Relaxed point defects in Mg2Pt6B (P4/mmm)

Each is one defect in a periodic cell, named by the atoms that it adds and removes. Nearby atoms may have rearranged, and its site needn't be the most stable one. Unless it was free, the lattice is the bulk crystal's, which may come from another functional.

One interstitial C atom (B8CMg16Pt48), relaxed in r2SCAN with the lattice free:
73
Lattice="-8.2473 0 -7.9177 0 -8.2473 7.9177 -16.4946 16.4947 -15.8353" pbc="T T T"
Pt -22.674 14.439 -21.683
Pt -22.674 12.474 -19.798
Mg -20.602 12.384 -17.902
B -22.674 10.312 -16.257
Pt -22.674 8.274 -15.777
Pt -18.55 8.254 -15.839
Pt -20.636 10.312 -15.777
B -18.55 10.312 -15.839
Pt -18.55 12.371 -15.839
B -18.55 14.436 -15.839
Pt -18.55 6.189 -13.756
Pt -14.427 6.186 -13.765
Mg -20.57 8.209 -13.791
Mg -16.499 8.24 -13.775
Pt -18.553 10.312 -13.765
Mg -16.499 12.384 -13.775
Pt -14.427 10.312 -13.476
Pt -18.549 4.133 -11.88
Pt -14.427 4.162 -11.88
Pt -20.606 6.19 -11.88
Pt -16.495 6.188 -11.88
Pt -18.551 8.244 -11.88
Pt -14.427 8.151 -11.88
Pt -16.588 10.312 -11.88
Pt -14.427 10.312 -10.284
Mg -16.53 4.169 -9.969
Mg -12.323 4.169 -9.969
Pt -18.55 6.189 -10.003
Pt -14.427 6.186 -9.994
Mg -16.499 8.24 -9.985
Mg -12.355 8.24 -9.985
Pt -14.427 2.065 -9.888
Pt -16.465 2.065 -7.982
Pt -12.388 2.065 -7.982
Pt -14.427 4.103 -7.982
Pt -10.303 0.007 -7.921
B -10.303 2.065 -7.921
Pt -8.218 2.065 -7.86
Pt -10.303 4.123 -7.921
Pt -16.485 6.189 -7.921
B -14.427 6.189 -7.921
Pt -12.368 6.189 -7.921
B -10.303 6.189 -7.921
B -14.427 2.065 -7.503
Mg -12.355 -0.007 -5.857
Mg -8.283 -0.039 -5.873
Mg -12.355 4.137 -5.857
Mg -8.283 4.169 -5.873
Pt -10.303 -2.059 -5.839
Pt -10.3 2.065 -5.848
Pt -10.304 -4.114 -3.962
Pt -12.358 -2.06 -3.962
Pt -8.248 -2.058 -3.962
Pt -10.302 -0.003 -3.962
Pt -6.179 -0.032 -3.962
Pt -12.265 2.065 -3.962
Pt -8.276 2.065 -3.962
C -6.179 2.065 -3.962
Mg -8.251 -4.111 -2.067
Pt -10.303 -2.059 -2.086
Pt -6.179 -2.056 -2.077
Mg -8.283 -0.039 -2.051
Mg -4.076 -0.039 -2.051
Pt -10.3 2.065 -2.077
Pt -6.179 0.027 -0.065
Pt -8.238 -2.059 -0.003
B -6.179 -2.059 -0.003
Pt -4.121 -2.059 -0.003
Pt -6.179 -4.144 0.058
Pt -6.179 -6.182 1.963
Mg -4.076 -4.079 2.045
Pt -4.083 -6.182 3.955
Pt -2.059 -6.182 5.841

One interstitial N atom (B8Mg16NPt48), relaxed in r2SCAN with the lattice free:
73
Lattice="8.3286 -0.138 7.7489 -0.1367 8.3695 -7.7489 -16.9307 17.0149 -15.4978" pbc="T T T"
Pt -14.929 23.162 -21.198
Mg -12.862 21.145 -17.473
B -10.6 19.185 -15.557
Pt -14.707 17.005 -15.422
Pt -12.796 19.144 -15.399
Pt -10.966 21.202 -15.398
Pt -8.688 22.818 -15.431
Mg -8.618 16.822 -13.567
Pt -10.648 14.839 -13.51
Pt -6.561 14.876 -13.473
Mg -12.701 16.837 -13.495
Pt -6.564 18.928 -13.488
Pt -10.574 18.969 -13.518
Mg -8.616 20.928 -13.522
Pt -10.669 12.778 -11.627
Pt -6.704 12.922 -11.627
Pt -12.697 14.799 -11.627
Pt -8.641 14.813 -11.627
Pt -4.467 14.805 -11.627
Pt -10.605 16.881 -11.627
Pt -6.601 16.892 -11.627
Pt -8.591 18.909 -11.627
Pt -4.525 18.971 -11.627
Pt -6.594 20.973 -11.627
Mg -4.331 12.688 -9.883
Pt -6.561 14.876 -9.78
Mg -4.505 16.88 -9.806
Pt -6.564 18.928 -9.765
Mg -8.68 12.665 -9.709
Pt -10.648 14.839 -9.743
Mg -8.618 16.822 -9.686
Pt -6.294 12.674 -7.961
Pt -8.466 10.256 -7.902
Pt -4.331 10.637 -7.854
Pt -2.501 12.694 -7.855
B -6.429 10.628 -7.766
Pt -4.401 14.81 -7.824
B -2.209 14.864 -7.813
Pt -2.571 16.879 -7.847
Pt -2.434 8.509 -7.658
B -2.135 10.678 -7.696
B -6.508 14.786 -7.727
Pt -0.137 10.118 -7.602
Mg -0.352 12.527 -5.795
Mg -4.397 12.638 -5.781
Mg -0.146 8.232 -5.657
Mg -4.368 8.51 -5.698
Pt -2.326 10.541 -5.679
Pt -2.186 6.315 -5.638
Pt 1.835 10.303 -5.596
Pt -0.078 6.141 -3.878
Pt 2.002 8.165 -3.878
Pt -2.262 8.425 -3.878
Pt -0.31 10.492 -3.878
N 2.6 11.117 -3.878
Pt 1.835 10.303 -2.16
Pt 2.002 6.148 -2.056
Pt -2.186 6.315 -2.118
Mg -0.146 8.232 -2.098
Pt -2.326 10.541 -2.076
Mg -0.014 4.052 -1.982
Mg 4.093 8.192 -2.009
Pt -0.086 5.941 -0.073
Pt 2.087 8.359 -0.082
B 2.036 2.12 0.011
B 1.957 6.278 -0.028
Pt 4.064 6.303 0.069
B 6.257 6.356 0.058
Pt 2.171 4.167 0.206
Mg 4.134 4.181 2.127
Pt 4.428 1.815 3.871
Pt 6.271 4.013 3.871
Pt 6.357 1.954 5.762

One interstitial Li atom (B8LiMg16Pt48), relaxed in r2SCAN with the lattice free:
73
Lattice="-8.2173 0 -7.7714 -0.0981 -8.2341 7.8777 16.4346 16.4682 15.5429" pbc="T T T"
Pt -6.151 -0.021 -3.905
Mg -4.085 0.001 -2.112
Pt -6.17 -2.084 -1.997
Pt -4.051 -1.841 -0.146
B -1.926 2.144 0.034
Pt -1.957 0.006 0.16
Mg -4.339 -4.126 2.118
Pt -2.144 -2.046 2.111
Mg 0.002 -0.011 2.075
Pt 1.999 2.039 2.053
Mg -0.17 4.108 2.064
Pt 1.999 6.177 2.053
Pt -2.141 -4.126 3.932
Pt -0.045 -2.085 3.95
Pt -2.093 0.002 3.932
Pt -0.043 2.079 3.947
Pt 1.973 4.108 3.888
Pt 2.066 8.237 3.866
Pt 4.105 10.289 3.923
Pt -4.215 -6.208 3.952
Mg 4.211 4.108 5.459
Mg 0 -0.032 5.665
Mg 4.133 8.215 5.659
Pt -2.122 -6.179 5.811
Pt -2.122 -2.073 5.811
Pt 2.075 2.097 5.762
Pt 2.075 6.12 5.762
Mg -0.122 -4.126 5.85
Pt 4.143 1.809 7.642
Li 3.328 4.108 7.641
Pt 4.143 6.407 7.642
Pt -0.002 -6.421 7.678
Pt -0.002 -1.831 7.678
B 6.291 6.072 7.805
B 6.319 10.373 7.815
B 2.144 -2.147 7.868
B 2.088 2.209 7.86
Pt 6.26 8.211 7.931
Pt 1.571 -4.126 8.043
Pt 2.129 0 7.964
Pt 5.699 4.108 8.011
Mg 8.219 8.227 9.847
Pt 10.237 10.318 9.821
Pt 10.237 14.366 9.821
Mg 4.059 0.02 9.887
Pt 6.074 2.059 9.892
Pt 6.074 6.157 9.892
Mg 7.984 12.342 10.002
Mg 3.99 4.108 10.12
Pt 4.003 -2.044 11.724
Pt 8.175 6.137 11.718
Pt 6.124 8.214 11.703
Pt 8.172 10.301 11.721
Pt 10.198 12.342 11.708
Pt 12.322 14.395 11.694
Pt 6.08 4.108 11.764
Mg 8.217 8.248 13.436
Pt 10.265 10.3 13.545
Pt 6.108 2.061 13.593
Mg 8.1 4.108 13.562
Pt 6.108 6.155 13.593
Mg 12.278 12.342 13.573
Pt 8.212 1.727 15.392
Pt 8.212 6.49 15.392
Pt 12.384 10.057 15.397
B 10.305 6.007 15.631
B 10.361 10.364 15.639
B 14.536 14.311 15.586
Pt 10.346 8.216 15.735
Pt 13.966 12.342 15.794
Pt 9.393 4.108 15.901
Mg 12.277 8.196 17.658
Pt 14.291 10.262 17.654

One interstitial P atom (B8Mg16PPt48), relaxed in r2SCAN with the lattice free:
73
Lattice="8.2773 -0.0187 7.9341 -0.0196 8.3255 -7.9341 -16.5935 16.6882 -15.868" pbc="T T T"
Pt -14.528 22.894 -21.706
Pt -14.536 20.871 -19.826
Pt -12.466 22.909 -19.826
Mg -12.486 20.843 -17.94
B -14.514 18.939 -16.204
Pt -10.569 16.73 -15.911
B -10.276 18.851 -15.893
Pt -10.584 20.885 -15.926
Pt -12.44 18.859 -15.747
Pt -8.307 22.523 -15.718
Pt -8.271 18.402 -15.65
Pt -10.387 14.571 -13.789
Pt -6.278 14.65 -13.805
Mg -8.354 16.533 -13.764
Mg -12.438 16.61 -13.816
Pt -10.318 18.737 -13.815
Mg -8.31 20.727 -13.745
Pt -6.246 18.711 -13.545
Pt -10.361 12.508 -11.892
Pt -6.306 12.768 -11.892
Pt -8.37 14.561 -11.892
Pt -10.363 16.607 -11.892
Pt -6.271 16.565 -11.892
Pt -8.388 18.678 -11.892
Pt -6.246 18.711 -10.238
Mg -4.102 16.65 -10.107
Mg -4.083 12.537 -10.038
Pt -10.387 14.571 -9.995
Pt -6.278 14.65 -9.979
Mg -8.354 16.533 -10.02
Mg -8.369 12.474 -9.946
Pt -5.996 16.735 -8.183
Pt -6.044 12.558 -8.133
Pt -4.144 10.514 -8.037
Pt -2.272 8.386 -7.872
B -1.979 10.507 -7.891
Pt -2.288 12.541 -7.858
B -6.294 14.709 -7.886
Pt -4.163 14.651 -7.927
B -2.007 14.672 -7.923
Pt -5.977 8.41 -7.666
B -6.217 10.595 -7.58
Mg -0.061 8.195 -5.942
Mg -0.092 12.455 -5.904
Pt -2.056 6.228 -5.842
Pt -2.073 10.405 -5.842
Mg -4.189 12.499 -5.843
Mg -4.082 8.324 -5.743
Pt -2.035 4.16 -3.958
Pt -4.118 6.247 -3.958
Pt -0.002 6.201 -3.958
Pt 2.033 8.228 -3.958
Pt -2.022 8.308 -3.958
Pt -4.085 10.445 -3.958
Pt -0.089 10.366 -3.958
P 2.207 10.566 -3.958
Mg 0.007 4.057 -2.105
Pt -2.056 6.228 -2.073
Pt 2.066 6.205 -2.078
Pt -2.073 10.405 -2.074
Mg -0.061 8.195 -1.974
Mg 4.136 8.247 -2.034
Pt 1.885 10.181 -1.804
Pt 0.045 1.732 -0.2
Pt 0.009 5.853 -0.132
Pt 4.134 6.307 0.012
B 6.29 6.328 0.007
B 2.003 6.365 -0.029
Pt 2.253 4.214 0.217
Pt 1.904 1.856 1.823
Mg 4.214 4.193 2.122
Pt 4.405 1.991 3.976
Pt 6.275 2.048 5.9

One interstitial F atom (B8FMg16Pt48), relaxed in r2SCAN with the lattice free:
73
Lattice="-8.3282 -0.0001 -7.7512 0 -8.3281 7.7513 -16.6565 16.6563 -15.5025" pbc="T T T"
Pt -22.907 14.522 -21.157
Pt -22.916 12.463 -19.306
Mg -20.636 12.463 -17.621
B -18.751 10.366 -15.481
Pt -16.654 10.395 -15.467
Pt -18.722 12.463 -15.496
Pt -16.654 14.53 -15.467
Pt -20.816 10.268 -15.368
Mg -16.654 12.463 -13.463
Pt -18.745 6.227 -13.431
Pt -14.563 6.227 -13.431
Mg -20.818 8.299 -13.421
Pt -18.729 10.403 -13.406
Pt -14.579 10.403 -13.406
Mg -16.654 8.481 -13.342
Pt -16.654 6.201 -11.656
Pt -20.801 6.206 -11.619
Pt -12.508 6.206 -11.619
Pt -18.725 8.316 -11.592
Pt -14.583 8.316 -11.592
Pt -16.654 10.456 -11.54
Mg -12.673 4.135 -9.869
Pt -18.714 6.21 -9.805
Pt -14.595 6.21 -9.805
Mg -16.654 8.275 -9.762
Mg -12.49 8.299 -9.791
Pt -14.561 10.372 -9.78
Mg -16.654 4.135 -9.748
Pt -10.908 4.135 -8.01
Pt -14.46 8.296 -7.843
Pt -10.52 8.301 -7.843
B -14.558 2.038 -7.73
B -10.3 2.161 -7.73
Pt -14.587 4.135 -7.745
F -8.326 4.135 -7.73
B -10.3 6.108 -7.73
B -14.558 6.231 -7.73
Pt -12.493 1.94 -7.617
Pt -12.493 6.329 -7.617
Pt -8.326 1.553 -7.45
Pt -8.326 6.716 -7.45
Mg -8.326 4.135 -5.804
Pt -10.401 -2.134 -5.655
Mg -12.49 -0.03 -5.669
Pt -10.417 2.042 -5.68
Pt -6.235 2.042 -5.68
Mg -12.514 4.135 -5.698
Mg -8.326 -0.212 -5.591
Pt -12.473 2.063 -3.868
Pt -8.326 2.068 -3.905
Pt -4.179 2.063 -3.868
Pt -10.333 4.135 -3.92
Pt -6.319 4.135 -3.92
Pt -10.392 -4.194 -3.804
Pt -8.326 -2.187 -3.789
Pt -10.397 -0.047 -3.841
Pt -6.255 -0.047 -3.841
Pt -10.385 2.06 -2.054
Pt -6.267 2.06 -2.054
Pt -10.419 -2.102 -2.028
Pt -6.233 -2.102 -2.029
Mg -8.326 -0.006 -2.011
Mg -4.162 -0.029 -2.039
Mg -8.326 -4.194 -1.905
Pt -5.745 -4.194 -0.259
Pt -6.132 -0.027 -0.092
Pt -2.192 -0.032 -0.092
B -6.352 -6.167 0.021
B -6.352 -2.22 0.021
B -2.094 -2.097 0.021
Pt -4.159 -1.999 0.134
Mg -4.138 -4.194 2.054
Pt -2.091 -6.285 5.723
